Relaxed structures: HfIn on amorphous Al2O3

The learned potential PET-MAD made the oxide and the electrode by melting and quenching. DFT then relaxed the atoms toward forces of 0.1 eV/Å.

A periodic stack of oxide and electrode (Al58Hf25In25O87), relaxed in r2SCAN:
195
Lattice="10.5 0 0 0 10.5 0 0 0 27.6687" pbc="T T T"
O 9.1 2.219 0.195
O 1.009 6.539 0.254
O 4.624 10.007 0.309
Al 1.81 2.853 0.417
O 6.668 6.515 0.431
O 9.059 8.144 0.436
O 9.251 5.618 0.45
Al 8.65 9.95 0.536
Al 4.929 1.129 0.704
O 3.603 2.346 0.681
O 0.412 3.823 1.048
Al 5.323 5.619 1.12
O 2.04 9.272 1.086
O 1.214 1.328 1.396
O 3.706 6.268 1.389
Al 7.672 7.573 1.368
Al 0.153 5.472 1.631
O 7.16 9.192 1.561
O 8.763 0.448 2.036
Al 9.302 2.154 1.961
O 6.009 1.198 2.091
O 7.963 3.28 2.485
O 5.951 4.923 2.568
O 1.313 6.111 2.837
Al 2.228 9.368 2.801
Al 7.113 10.399 2.829
Al 3.002 6.387 2.983
O 7.591 6.868 2.994
Al 7.844 4.992 3.125
Al 1.219 1.171 3.185
Al 6.592 2.412 3.23
O 9.606 5.333 3.239
O 2.91 0.374 3.447
O 10.395 2.362 3.359
O 0.62 9.919 3.453
O 2.974 8.015 3.704
O 3.525 5.083 4.003
O 6.27 9.262 4.115
O 7.392 1.13 4.191
O 5.283 2.98 4.225
Al 5.33 4.778 4.267
Al 0.327 6.019 4.329
Al 6.761 7.562 4.378
O 7.237 4.597 4.752
O 5.476 6.473 4.948
O 1.607 1.853 5.009
Al 0.231 2.951 5.007
O 0.618 7.579 5.135
Al 0.294 9.355 5.09
Al 2.815 0.629 5.245
O 1.017 4.596 5.262
Al 2.659 8.085 5.533
Al 2.803 4.825 5.636
Al 5.541 9.918 5.656
O 4.489 0.863 5.753
Al 8.021 1.211 5.843
O 9.21 2.659 5.845
O 1.931 9.679 5.809
O 9.4 10.129 5.828
O 7.676 7.648 5.863
Al 5.12 2.541 5.958
O 4.406 8.624 6.108
Al 7.921 3.886 6.246
O 4.132 3.938 6.305
O 3.039 6.496 6.281
O 6.802 2.509 6.511
Al 4.782 6.933 6.533
O 6.995 10.33 6.583
Al 8.257 9.108 6.704
O 8.359 5.156 7.274
Al 7.662 6.683 7.502
O 5.87 6.643 7.871
O 8.53 8.122 8.087
In 2.789 1.375 8.956
In 10.444 1.982 9.516
Hf 5.212 6.562 9.95
In 4.327 9.488 10.009
In 8.703 8.563 10.179
In 6.784 0.79 10.306
In 2.976 4.2 10.512
Hf 0.095 5.184 10.535
In 2.352 7.284 10.455
In 5.695 3.672 11.081
In 1.288 10.147 11.08
In 7.794 6.096 11.335
Hf 8.594 3.038 11.451
In 3.6 1.187 12.021
Hf 9.026 0.262 12.105
Hf 6.396 8.805 12.237
Hf 10.364 7.778 12.425
Hf 0.934 2.698 12.467
Hf 5.042 6.359 13.022
In 2.077 5.694 13.073
Hf 6.328 1.3 13.306
Hf 9.855 4.996 13.384
Hf 3.094 8.719 13.376
Hf 4.119 3.558 13.942
In 7.041 4.18 13.861
Hf 0.616 10.172 14.203
Hf 7.881 7.175 14.32
Hf 9.26 2.166 14.554
Hf 8.093 10.081 14.902
Hf 5.437 8.795 15.149
Hf 3.582 0.972 15.162
Hf 1.329 3.648 15.4
Hf 0.33 7.233 15.381
Hf 3.609 6.306 15.494
Hf 6.399 2.179 16.137
In 9.108 4.847 16.373
Hf 2.549 8.862 16.479
In 6.226 5.383 16.566
In 0.719 0.915 16.831
In 3.73 3.588 17.02
In 7.825 8.07 17.19
In 4.962 10.441 17.661
In 8.335 0.615 17.821
Hf 1.812 6.021 17.823
In 4.819 7.533 18.084
In 0.288 3.395 18.352
Hf 10.401 8.739 18.385
In 5.82 2.514 18.863
In 2.421 10.404 19.124
O 2.272 6.044 19.874
In 10.31 0.979 20.109
O 10.121 7.579 20.208
O 5.161 4.605 20.278
O 6.006 1.607 20.756
Al 3.781 5.557 20.766
Al 0.92 6.563 20.932
O 7.242 6.706 20.941
O 7.809 3.72 20.954
Al 6.692 5.071 20.978
O 7.576 9.136 21.23
Al 9.578 3.566 21.3
Al 8.674 7.753 21.258
Al 6.796 0.191 21.483
O 0.225 5.032 21.635
Al 6.01 7.992 21.704
O 4.446 6.944 21.778
Al 6.417 2.735 22.079
O 5.372 9.702 22.099
O 2.895 4.942 22.258
O 1.593 7.473 22.308
O 7.557 1.35 22.645
O 6.264 4.513 22.709
O 9.29 7.414 22.932
O 9.626 3.236 23.043
Al 1.27 4.577 23.067
Al 3.061 6.589 23.089
O 5.038 2.143 23.208
O 6.612 7.474 23.331
Al 4.53 10.194 23.509
O 2.987 0.606 23.752
Al 8.673 2.023 23.823
Al 3.342 2.375 23.815
Al 6.018 5.856 23.781
Al 0.376 7.376 23.827
O 1.72 3.055 23.903
O 1.501 5.993 24.18
O 3.601 8.702 24.193
O 4.374 6.179 24.382
Al 8.147 7.459 24.392
O 0.628 9.125 24.409
O 9.958 1.157 24.725
Al 2.223 9.778 24.652
O 5.562 0.17 24.871
O 8.215 9.238 24.916
Al 5.658 1.944 25.005
O 7.409 2.254 25.076
O 7.214 5.942 25.122
Al 0.561 2.556 25.235
O 4.12 2.852 25.321
Al 9.793 9.975 25.312
O 9.724 7.151 25.417
Al 4.465 7.625 25.367
O 10.235 3.915 25.834
Al 6.719 9.711 25.82
O 5.913 8.221 26.004
O 2.337 9.984 26.367
O 1.398 1.865 26.635
Al 6.858 5.372 26.722
O 3.361 7.458 26.74
Al 7.559 2.124 26.911
O 7.544 0.238 27.003
O 5.721 2.084 27.019
Al 4.193 3.386 26.987
O 7.686 3.932 27.055
Al 9.974 6.968 27.139
O 10.149 10.127 27.061
O 5.187 4.835 27.203
O 2.645 4.33 27.265
Al 9.472 3.938 27.368
Al 2.631 6.05 27.543
Al 3.293 9.072 27.542
Al 1.214 0.27 27.585

A periodic stack of oxide and electrode (Al58Hf25In25O87), relaxed in r2SCAN:
195
Lattice="10.5 0 0 0 10.5 0 0 0 26.9423" pbc="T T T"
O 10.081 1.101 0.097
O 7.305 2.604 0.34
O 2.601 1.864 0.444
O 6.987 7.694 0.503
O 2.303 9.964 0.529
Al 2.299 8.088 0.726
O 4.228 8.171 0.734
Al 8.43 1.331 0.91
Al 0.483 10.136 0.959
O 5.287 3.832 1.07
Al 7.115 4.309 1.166
O 0.48 3.344 1.297
Al 1.607 4.862 1.435
O 2.348 6.562 1.664
O 0.671 8.464 1.685
Al 2.718 0.789 1.87
O 0.048 5.54 2.166
O 6.834 5.767 2.304
Al 7.363 7.431 2.26
Al 4.678 8.596 2.372
O 1.032 0.583 2.521
O 8.819 0.837 2.508
Al 4.299 3.56 2.501
O 8.141 3.787 2.503
Al 9.873 3.94 2.503
O 2.828 4.48 2.778
Al 0.184 7.18 2.78
O 3.809 10.024 2.843
O 3.781 1.932 2.947
O 6.364 8.754 2.972
O 8.914 7.532 3.141
O 4.32 7.207 3.341
Al 2.901 6.177 3.392
Al 10.168 1.141 3.564
O 10.225 2.926 3.924
O 5.347 4.033 3.864
Al 7.144 4.744 3.887
Al 4.293 0.698 4.086
O 1.417 6.882 4.104
O 6.03 0.64 4.614
O 8.971 5.315 4.641
Al 6.48 9.419 4.663
O 6.749 6.376 4.859
Al 5.075 6.929 4.941
Al 8.519 7.036 4.914
O 7.557 3.32 5.082
O 9.922 0.434 5.216
Al 9.278 3.704 5.232
O 3.816 5.742 5.234
Al 4.254 4.046 5.31
O 7.925 8.808 5.365
O 5.037 8.646 5.465
O 3.45 0.404 5.613
Al 6.622 1.998 5.711
O 2.756 3.216 5.685
O 10.054 7.67 5.756
Al 1.173 6.854 5.885
Al 9.517 9.346 5.944
O 5.063 2.67 6.199
O 1.051 5.257 6.549
Al 3.652 9.313 6.52
O 10.106 2.935 6.574
O 2.278 8.098 6.617
Al 3.484 1.85 6.738
Al 1.31 3.555 6.687
O 7.707 1.352 6.941
Al 9.554 1.28 7.05
O 9.746 10.023 7.536
O 1.866 2.018 7.569
Hf 2.302 8.288 8.822
Hf 7.234 1.216 8.999
In 4.896 6.553 8.996
In 4.819 9.956 8.988
Hf 2.055 0.754 9.168
In 7.486 7.88 9.391
In 10.097 6.375 9.619
Hf 9.687 10.081 9.601
In 4.813 2.695 9.784
In 9.664 2.705 10.132
Hf 7.104 4.85 10.502
In 2.154 3.17 10.842
Hf 2.748 6.054 10.883
Hf 0.893 8.242 11.59
Hf 3.559 9.056 11.578
Hf 6.584 9.923 11.592
Hf 7.243 2.229 11.855
In 1.251 0.731 11.958
Hf 5.582 7.043 12.057
In 8.544 7.244 12.1
Hf 0.153 4.928 12.251
Hf 4.711 4.273 12.508
In 4.385 1.292 12.902
Hf 9.252 10.072 13.003
Hf 7.565 4.66 13.646
Hf 2.625 6.268 13.849
In 9.769 2.358 13.871
Hf 2.247 3.053 14.049
In 4.863 9.146 14.268
Hf 7.107 0.916 14.499
In 0.268 7.897 14.601
Hf 1.979 10.324 14.615
Hf 7.712 8.103 14.858
In 5.395 6.181 14.953
Hf 10.346 5.039 15.225
Hf 5.157 3.271 15.283
Hf 9.55 10.296 15.951
In 3.345 8.019 16.458
In 0.797 2.066 16.631
In 2.555 4.4 16.735
Hf 7.631 5.155 16.678
In 3.874 1.056 16.792
In 8.22 2.38 17.025
In 6.487 10.112 17.01
In 9.284 7.487 17.414
In 6.032 7.421 17.677
In 1.248 9.616 17.698
In 5.17 4.408 18.054
In 1.586 6.617 18.231
Hf 10.234 4.383 18.279
Al 3.478 0.716 19.608
O 2.154 10.03 19.803
O 4.822 2.008 19.864
O 7.945 8.613 19.933
O 7.657 0.985 20.012
O 10.277 3.574 20.188
Al 8.973 2.246 20.328
O 4.856 4.563 20.291
O 10.096 0.869 20.399
O 2.439 2.106 20.447
Al 8.755 10.039 20.543
O 4.826 10.164 20.533
Al 6.021 1.019 20.657
Al 3.879 3.179 20.812
Al 0.883 10.305 20.937
O 5.692 7.314 21.004
Al 7.546 7.318 20.965
Al 1.264 3.241 21.096
O 7.457 5.474 21.333
O 10.251 8.998 21.278
O 2.468 4.498 21.419
Al 5.663 5.593 21.368
Al 4.811 8.749 21.539
O 8.532 2.759 22.06
O 6.257 1.572 22.297
O 8.371 10.283 22.298
Al 8.356 4.478 22.52
O 4.147 3.041 22.631
O 8.11 7.643 22.613
O 3.383 8.712 22.619
O 1.328 0.152 22.673
O 0.864 2.876 22.814
Al 3.408 4.611 22.896
Al 9.409 8.871 22.878
O 4.961 5.51 23.035
O 5.763 9.126 23
Al 7.919 1.285 23.124
O 9.794 5.067 23.377
Al 1.916 9.174 23.458
Al 5.276 2.107 23.712
Al 0.67 1.397 23.753
O 0.429 8.297 23.791
Al 0.703 4.228 23.934
Al 7.049 8.334 23.885
O 7.485 4.555 24.091
Al 4.369 9.606 24.06
O 9.515 1.034 24.247
O 2.274 5.064 24.169
O 4.21 0.85 24.335
O 6.821 1.29 24.604
Al 5.83 5.198 24.632
O 8.457 9.095 24.623
O 6.682 6.923 24.988
O 2.784 9.535 24.951
O 5.274 3.486 25.093
O 1.617 1.642 25.197
Al 8.983 4.79 25.164
O 5.553 9.146 25.443
O 10.409 3.727 25.457
Al 0.265 7.797 25.482
O 9.526 6.556 25.649
Al 9.212 10.429 25.664
Al 2.781 5.713 25.792
O 4.519 6.136 25.755
Al 6.292 0.214 25.907
Al 3.026 0.694 25.937
O 1.825 7.207 26.109
Al 7.931 6.83 26.275
O 10.387 9.265 26.347
Al 5.362 7.633 26.414
O 7.806 5.097 26.638
Al 1.065 2.681 26.681
Al 5.584 2.694 26.678
O 7.788 0.023 26.798
O 4.978 1.039 26.755
O 2.176 4.432 26.767

A periodic stack of oxide and electrode (Al58Hf25In25O87), relaxed in r2SCAN:
195
Lattice="10.5 0 0 0 10.5 0 0 0 28.2972" pbc="T T T"
O 8.55 8.364 0.202
O 0.811 0.728 0.395
O 6.303 0.062 0.46
O 8.471 1.951 0.625
O 5.96 7.423 0.592
Al 6.677 5.846 0.664
Al 9.651 7.112 0.829
Al 6.873 8.881 0.817
Al 9.999 1.454 1.289
Al 2.322 1.364 1.399
O 5.196 4.976 1.437
Al 3.645 5.996 1.387
O 8.239 6.231 1.644
Al 2.166 8.672 1.604
Al 7.302 0.92 1.847
O 0.655 7.597 1.815
O 3.312 2.707 2.102
O 6.203 2.175 2.331
O 3.426 7.58 2.341
Al 4.984 3.367 2.4
O 2.353 5.166 2.401
O 2.47 10.296 2.353
O 0.797 2.069 2.472
O 7.127 9.57 2.505
O 9.084 0.768 2.68
Al 1.233 6.364 3.075
Al 8.448 5.943 3.326
O 10.191 5.601 3.41
Al 2.563 3.543 3.519
Al 10.356 1.239 3.797
O 4.303 4.113 3.917
O 8.031 4.376 4.016
Al 2.525 0.152 4.101
Al 7.049 8.87 4.107
Al 3.777 7.696 4.179
O 8.256 7.448 4.261
O 5.644 7.819 4.349
O 1.894 7.273 4.429
O 2.842 1.836 4.51
Al 10.05 4.301 4.63
O 0.801 10.454 4.617
O 1.379 4.21 4.775
O 3.553 9.404 4.771
O 9.936 2.514 4.88
Al 4.515 4.74 5.535
O 7.119 10.071 5.501
O 5.562 2.276 5.646
O 4.03 6.465 5.564
Al 7.587 4.231 5.745
Al 8.826 7.064 5.948
Al 3.874 2.042 5.981
O 6.155 5.231 6.048
O 9.121 5.285 5.993
Al 5.692 7.088 6.048
O 10.261 8.032 6.14
Al 6.823 1.273 6.232
Al 1.451 7.277 6.178
Al 0.433 9.705 6.25
O 8.01 2.634 6.504
O 3.413 3.713 6.493
Al 9.755 2.141 6.641
Al 1.705 4.247 6.591
Al 3.632 9.522 6.606
O 7.345 7.603 6.729
O 1.972 8.886 6.801
O 9.963 0.446 6.941
O 3.575 0.677 6.953
O 5.084 8.581 7.002
O 1.525 5.863 7.083
O 0.44 3.236 7.295
Al 6.765 9.249 7.269
O 6.683 0.471 7.806
In 10.236 3.579 9.464
In 10.074 0.187 9.568
In 4.213 2.031 9.829
Hf 6.795 0.566 9.861
In 8.194 8.455 9.995
In 2.744 4.624 10.224
In 8.282 5.15 10.658
In 2.096 9.39 10.73
In 5.447 5.632 10.763
Hf 1.598 1.828 10.998
In 0.232 7.125 10.959
In 5.119 8.807 11.01
Hf 9.055 1.977 11.772
In 6.23 2.858 11.762
Hf 3.196 6.873 12.2
Hf 0.477 4.482 12.277
Hf 3.835 0.488 12.642
Hf 7.324 7.324 12.596
In 9.776 9.715 12.751
In 3.24 3.53 13.016
Hf 6.91 10.398 13.015
Hf 8.203 4.499 13.736
Hf 1.091 1.456 13.831
In 10.078 6.871 14.072
In 1.88 8.89 14.078
Hf 5.334 5.279 14.184
Hf 4.803 8.262 14.422
Hf 5.878 2.235 14.589
Hf 8.756 1.583 14.903
Hf 2.507 6.012 15.075
In 0.22 3.98 15.387
Hf 7.289 6.968 15.576
Hf 3.527 0.157 15.775
Hf 9.814 9.402 15.88
Hf 3.229 3.012 15.988
Hf 6.812 10.101 16.007
Hf 7.401 4.083 16.53
In 0.82 1.25 16.909
Hf 9.786 6.428 17.045
Hf 4.631 5.314 17.129
Hf 1.85 8.285 17.241
In 4.835 8.231 17.373
In 5.599 1.833 17.658
In 1.791 5.304 17.963
Hf 8.603 0.992 18.207
In 9.832 3.673 18.242
In 8.415 8.566 18.43
In 2.993 0.158 18.768
In 7.096 5.933 18.802
In 3.234 3.003 19.178
O 8.986 0.958 20.211
Al 8.485 9.729 20.892
O 6.833 5.857 21.437
O 10.179 9.119 21.379
Al 8.186 1.95 21.45
O 3.156 6.569 21.484
O 6.941 3.19 21.578
O 4.865 1.127 21.738
O 3.813 3.606 21.692
O 2.651 9.715 21.677
O 1.269 1.4 21.831
O 5.274 8.662 21.779
Al 3.09 1.022 21.9
O 7.475 0.358 21.974
Al 3.518 8.165 22.028
Al 0.945 10.12 22.006
Al 5.317 2.84 22.118
O 9.341 3.102 22.14
O 8.008 8.31 22.125
Al 6.503 7.379 22.176
Al 7.941 4.696 22.28
Al 3.02 5.055 22.315
O 9.428 5.856 22.299
Al 9.628 7.633 22.288
Al 5.853 10.28 22.357
Al 0.513 2.846 22.597
O 1.307 4.481 22.724
Al 0.155 5.583 23.584
O 0.386 7.36 23.581
O 0.846 9.917 23.743
O 3.089 1.119 23.772
O 3.203 7.962 23.772
O 5.415 2.773 23.896
O 6.04 7.233 23.916
O 7.648 4.835 24.011
O 3.749 5.26 23.953
O 5.524 10.345 24.056
O 0.548 2.3 24.28
Al 1.58 8.357 24.546
Al 1.588 0.742 24.661
Al 4.607 1.348 24.735
Al 4.392 6.844 24.663
Al 4.741 4.096 24.908
Al 6.987 6.099 24.957
O 10.449 4.972 25.242
Al 5.613 9.438 25.603
O 5.472 5.5 25.69
O 3.861 2.825 25.761
Al 0.285 3.217 25.789
O 2.169 9.583 25.8
O 1.876 7.031 25.913
O 8.342 6.758 25.981
O 4.511 8.066 26.048
O 7.168 9.219 26.233
O 4.825 0.391 26.278
O 1.373 1.419 26.343
Al 9.134 5.26 26.649
O 10.17 9.315 26.615
O 9.263 3.376 26.694
Al 8.642 8.506 26.665
Al 2.958 8.1 26.893
Al 2.686 2.49 26.961
O 1.619 3.935 26.953
Al 1.513 5.75 27.114
Al 1.08 10.169 27.195
O 6.211 2.531 27.412
Al 7.8 3.061 27.695
Al 5.263 1.155 27.79
O 7.651 4.87 27.82
O 10.339 6.047 27.829
O 2.891 6.391 28.118
O 3.451 1.524 28.235
O 2.239 9.052 28.211

A periodic stack of oxide and electrode (Al58Hf25In25O87), relaxed in r2SCAN:
195
Lattice="10.5 0 0 0 10.5 0 0 0 26.6947" pbc="T T T"
O 7.636 3.113 0.228
O 8.609 5.75 0.209
O 8.005 0.45 0.366
Al 4.537 5.347 0.461
O 4.999 3.579 0.653
Al 7.347 7.08 0.713
O 5.578 6.669 0.786
O 2.804 5.465 0.9
O 3.421 8.676 1.112
O 4.153 0.969 1.171
Al 1.799 7.724 1.29
O 0.325 6.485 1.405
Al 2.543 10.326 1.395
Al 0.389 2.236 1.463
O 6.829 8.697 1.55
Al 6.532 3.32 1.632
O 1.203 3.669 1.915
Al 5.069 8.25 1.864
Al 8.167 0.799 2.053
O 1.747 1.272 2.114
O 1.134 9.248 2.054
O 6.618 1.675 2.409
O 8.027 6.761 2.396
O 9.461 1.984 2.486
Al 1.78 5.262 2.508
Al 5.013 0.958 2.707
O 8.911 9.903 2.747
O 6.454 4.583 2.752
Al 9.712 6.392 2.831
O 2.37 6.962 2.875
Al 7.894 8.492 3.024
O 4.994 9.763 3.022
Al 2.355 2.665 3.185
O 2.99 4.336 3.495
O 5.254 7.33 3.454
Al 0.11 9.319 3.573
O 3.948 1.885 3.751
O 0.269 5.363 3.776
Al 6.237 5.889 3.885
O 9.508 7.846 3.892
Al 9.986 1.73 4.169
O 1.07 2.476 4.428
Al 2.697 7.557 4.496
Al 5.438 9.09 4.615
O 10.45 0.146 4.718
O 7.186 8.618 4.694
O 1.272 8.528 4.821
O 8.461 1.554 5.081
Al 3.554 4.731 5.127
O 7.56 5.968 5.179
O 5.219 5.214 5.258
O 3.847 8.664 5.343
O 5.593 0.372 5.403
Al 4.329 1.845 5.545
Al 0.665 5.469 5.516
O 2.4 6.06 5.478
Al 8.517 7.522 5.547
Al 6.956 1.392 5.989
O 5.958 2.823 5.976
O 3.23 3.256 6
O 2.853 0.877 6.167
Al 1.626 2.351 6.154
O 10.145 6.73 6.204
Al 9.389 0.368 6.287
Al 6.645 4.589 6.269
Al 0.445 8.311 6.381
O 9.339 9.074 6.441
O 0.634 4.018 6.481
Al 3.147 9.712 6.664
O 0.025 1.656 6.889
O 8.248 4.068 7.102
O 7.896 0.837 7.42
Al 9.84 3.271 7.432
O 1.729 8.88 7.433
In 5.078 9.405 8.498
In 7.515 7.771 8.788
In 5.446 3.37 8.954
Hf 7.901 4.864 9.059
In 2.616 3.14 9.438
Hf 4.983 6.336 9.377
In 10.22 6.858 9.422
Hf 2.447 8.493 9.386
Hf 7.465 1.184 9.45
In 10.113 3.198 10.113
In 9.526 9.559 10.125
Hf 4.478 1.078 10.433
In 1.54 0.543 10.731
Hf 1.918 5.699 10.767
Hf 6.202 9.203 11.09
Hf 7.421 3.483 11.803
Hf 4.489 4.191 11.762
Hf 6.782 6.307 11.822
Hf 9.788 5.502 12.097
Hf 9.346 1.118 12.198
In 3.899 7.296 12.204
Hf 1.609 3.008 12.345
Hf 1.128 8.382 12.302
Hf 6.402 0.991 12.825
In 8.627 8.574 12.755
Hf 3.715 10.329 12.987
Hf 1.749 5.653 13.891
In 3.928 2.604 14.191
In 9.84 3.46 14.233
In 6.055 8.33 14.22
In 1.006 0.519 14.276
Hf 8.008 5.951 14.494
Hf 4.941 5.487 14.674
Hf 6.905 2.942 14.963
Hf 8.549 0.227 15.093
In 10.309 7.834 15.082
Hf 2.838 8.649 15.095
Hf 5.32 0.261 15.615
In 1.865 3.386 16.374
In 2.582 6.21 16.659
Hf 10.076 5.439 16.839
In 9.413 2.529 16.95
In 6.851 5.507 17.041
In 0.151 10.135 17.127
In 4.781 2.871 17.158
In 5.203 8.119 17.222
In 2.9 0.507 17.329
In 7.21 0.692 17.836
Hf 8.292 8.384 17.803
In 4.353 5.359 18.675
O 9.895 5.764 18.803
Al 9.108 4.135 19.227
O 8.757 8.164 19.808
O 10.32 0.462 19.858
O 2.715 0.567 19.873
O 7.536 4.435 19.934
Al 10.262 6.98 20.103
O 7.743 1.942 20.304
Al 1.238 10.11 20.276
O 10.176 3.327 20.448
O 1.065 8.308 20.402
Al 9.403 1.659 20.636
O 4.87 2.864 20.697
Al 3.394 1.871 20.815
O 1.157 5.933 20.793
Al 7.325 5.754 21.047
Al 6.619 3.068 21.061
O 6.435 7.313 21.05
O 2.505 3.407 21.27
Al 0.944 4.262 21.309
O 9.112 6.119 21.344
Al 7.796 8.457 21.42
Al 4.171 4.35 21.587
Al 2.127 7.234 21.578
O 3.583 8.481 21.721
O 6.154 4.75 21.93
O 3.635 6.05 21.944
Al 4.931 7.309 22.041
O 7.182 9.94 21.96
O 1.457 10.411 22.088
O 3.894 1.033 22.393
O 9.362 1.21 22.397
Al 3.121 9.963 22.538
O 6.529 2.116 22.755
Al 7.674 0.766 22.918
O 0.248 4.7 22.894
Al 9.927 6.467 22.983
O 8.41 7.74 22.979
O 1.007 7.513 23.129
Al 0.331 0.704 23.174
Al 4.894 2.093 23.444
O 4.386 3.782 23.351
O 5.656 6.964 23.624
O 0.913 2.172 24.049
Al 5.186 5.248 24.106
O 3.032 9.334 24.201
Al 0.068 3.744 24.323
Al 7.499 7.002 24.36
O 9.308 6.175 24.629
Al 1.345 8.625 24.579
O 0.491 10.217 24.61
O 7.859 0.545 24.69
O 8.97 3.257 24.867
O 6.787 5.265 24.921
O 4.524 1.428 25.064
O 3.959 5.211 25.448
Al 3.973 10.166 25.492
Al 1.272 1.274 25.585
O 0.736 4.802 25.642
Al 8.062 4.473 25.808
O 7.665 8.034 25.829
Al 8.558 1.76 25.933
O 5.496 9.575 25.86
Al 7.188 9.787 25.961
Al 2.383 4.545 26.117
O 1.078 7.667 26.07
O 2.466 2.773 26.18
Al 10.287 6.29 26.248
O 2.408 0.124 26.313
O 10.351 1.73 26.565
Al 4.081 2.212 26.621

A periodic stack of oxide and electrode (Al58Hf25In25O87), relaxed in r2SCAN:
195
Lattice="10.5 0 0 0 10.5 0 0 0 26.6822" pbc="T T T"
Al 10.425 2.971 0.358
O 2.401 5.562 0.433
O 7.476 5.336 0.559
Al 0.766 5.994 0.637
O 1.706 2.829 0.998
O 4.854 1.356 1.095
O 4.64 4.251 1.096
O 9.611 1.546 1.17
O 7.069 2.862 1.283
O 10.363 4.58 1.287
O 2.911 9.2 1.306
Al 5.46 10.06 1.394
O 7.244 10.362 1.365
Al 10.459 10.491 1.539
Al 7.94 1.414 1.741
Al 7.821 8.643 1.664
Al 3.315 5.168 1.844
O 6.031 8.277 1.802
Al 5.402 2.833 1.909
O 0.775 7.261 1.934
O 1.359 0.659 2.292
Al 7.5 5.512 2.329
O 9.491 9.223 2.348
Al 2.312 7.972 2.414
O 3.602 6.806 2.555
O 8.307 7.084 2.555
Al 1.85 2.488 2.738
Al 2.925 10.478 2.83
Al 10.066 4.343 3.025
Al 5.262 7.27 3.025
O 4.697 10.152 3.056
O 8.346 4.208 3.18
O 2.588 4.265 3.207
O 6.005 5.689 3.223
Al 9.916 7.507 3.175
O 7.938 1.483 3.461
O 3.146 1.62 3.575
O 0.331 2.888 3.614
O 5.822 3.063 3.611
O 2.086 9.11 3.808
O 10.28 5.809 3.863
Al 7.604 3.071 4.351
O 5.303 8.144 4.559
Al 5.368 4.391 4.726
Al 5.344 9.924 4.718
O 10.146 0.2 4.88
Al 8.381 0.59 4.937
O 10.355 7.928 4.92
Al 2.794 4.71 5
O 4.232 5.767 5.072
Al 0.821 9.378 5.131
Al 0.075 1.958 5.153
O 6.936 10.262 5.258
Al 3.277 1.786 5.351
O 8.859 2.3 5.522
O 3.942 3.408 5.493
O 6.908 4.221 5.6
Al 10.489 6.203 5.58
O 4.038 0.183 5.773
O 1.629 1.968 5.836
O 1.539 5.476 5.873
Al 4.935 7.125 5.924
O 9.29 5.617 6.741
O 1.52 9.546 6.738
O 6.255 6.489 6.884
Al 7.51 5.166 7.067
O 4.171 8.129 7.09
Al 3.302 9.652 7.153
In 2.438 5.752 8.366
In 7.729 9.702 8.388
In 8.839 1.968 8.586
Hf 0.618 10.244 8.62
Hf 9.958 4.931 8.769
Hf 5.364 6.721 8.776
In 1.762 2.539 9.016
In 3.433 10.364 9.711
Hf 7.364 4.244 9.901
In 6.061 1.432 10.04
In 4.428 4.011 9.971
Hf 8.004 7.305 10.107
In 0.512 7.535 10.059
In 3.366 7.373 11.087
Hf 1.749 4.748 11.182
In 8.533 10.364 11.224
Hf 10.37 2.427 11.305
Hf 5.802 9.119 11.31
Hf 3.031 2.005 11.8
Hf 9.346 5.396 11.811
Hf 0.927 9.988 11.752
Hf 5.939 6.109 11.856
In 5.901 2.805 12.767
In 3.498 9.855 13.12
Hf 7.909 7.865 13.155
Hf 1.558 7.23 13.465
Hf 8.668 1.807 13.719
Hf 0.538 4.243 13.836
Hf 3.644 4.504 13.884
Hf 1.165 1.397 14.15
In 6.436 10.242 14.23
Hf 7.276 4.946 14.309
Hf 4.836 7.452 14.32
In 10.073 9.437 14.512
In 3.893 1.601 15.081
In 9.686 6.411 15.247
Hf 2.556 9.322 15.829
Hf 6.538 2.579 15.931
Hf 2.23 6.337 16.096
Hf 9.37 3.066 16.224
In 2.018 3.411 16.36
In 7.263 7.932 16.364
In 4.858 4.984 16.552
In 8.135 0.286 16.952
In 0.453 0.614 16.991
In 5.147 0.047 17.128
Hf 7.559 5.168 17.575
In 4.404 7.698 17.569
In 0.155 5.204 17.818
In 0.597 8.247 17.821
O 2.96 3.336 19.369
O 7.561 4.793 19.671
O 4.27 8.126 19.804
Al 9.253 3.962 19.928
O 7.284 9.754 20.14
Al 2.977 4.872 20.161
O 9.919 7.861 20.205
Al 2.124 2.25 20.387
O 8.692 2.253 20.363
Al 5.724 8.848 20.436
O 0.511 3.108 20.464
O 2.069 6.462 20.471
O 6.768 7.328 20.553
Al 8.307 8.321 20.616
O 1.136 0.719 20.674
Al 6.331 5.593 20.685
Al 7.631 0.891 20.85
O 4.604 5.219 20.804
Al 0.38 6.715 21.11
Al 10.16 1.595 21.224
O 9.98 5.169 21.225
Al 3.305 7.615 21.185
O 6.263 1.464 21.649
O 3.226 1.459 21.705
O 9.094 0.231 21.799
O 2.364 4.308 21.924
O 2.239 8.826 21.924
O 5.064 9.439 21.914
Al 2.125 0.083 21.99
Al 0.595 4.048 22.166
O 8.288 8.223 22.413
Al 4.797 1.745 22.474
O 6.793 5.46 22.469
O 0.115 2.416 22.749
Al 3.859 4.932 22.704
O 3.837 6.786 22.666
O 4.992 3.476 22.895
O 0.588 6.996 22.945
Al 7.201 7.062 23.176
Al 8.932 9.724 23.253
Al 6.607 3.962 23.461
Al 5.676 9.678 23.5
O 7.984 2.857 23.564
Al 1.455 8.5 23.56
O 1.359 10.359 23.587
O 10.432 4.579 23.846
O 7.325 10.197 23.87
O 4.865 0.727 24.002
O 5.846 7.93 23.97
Al 10.021 6.22 24.227
Al 9.797 2.913 24.267
O 10.062 8.795 24.305
Al 7.713 1.309 24.429
O 9.431 0.89 24.537
O 3.735 5.253 24.483
O 8.2 6.465 24.543
Al 4.249 7.021 24.471
O 2.855 8.276 24.883
Al 0.613 0.458 25.12
O 6.296 4.309 25.184
O 0.769 2.332 25.452
O 6.734 1.808 25.74
O 3.973 2.785 25.687
Al 5.04 1.262 25.826
O 2.355 0.482 25.924
O 9.08 3.381 25.917
Al 4.609 4.627 25.895
O 0.028 6.771 25.902
O 5.263 6.507 25.982
Al 9.723 8.388 25.986
Al 7.071 6.626 26.073
Al 2.419 2.227 26.198
Al 3.192 9.462 26.237
O 4.899 9.927 26.299
Al 7.404 3.617 26.4
O 8.111 8.072 26.641
O 0.099 9.821 26.568
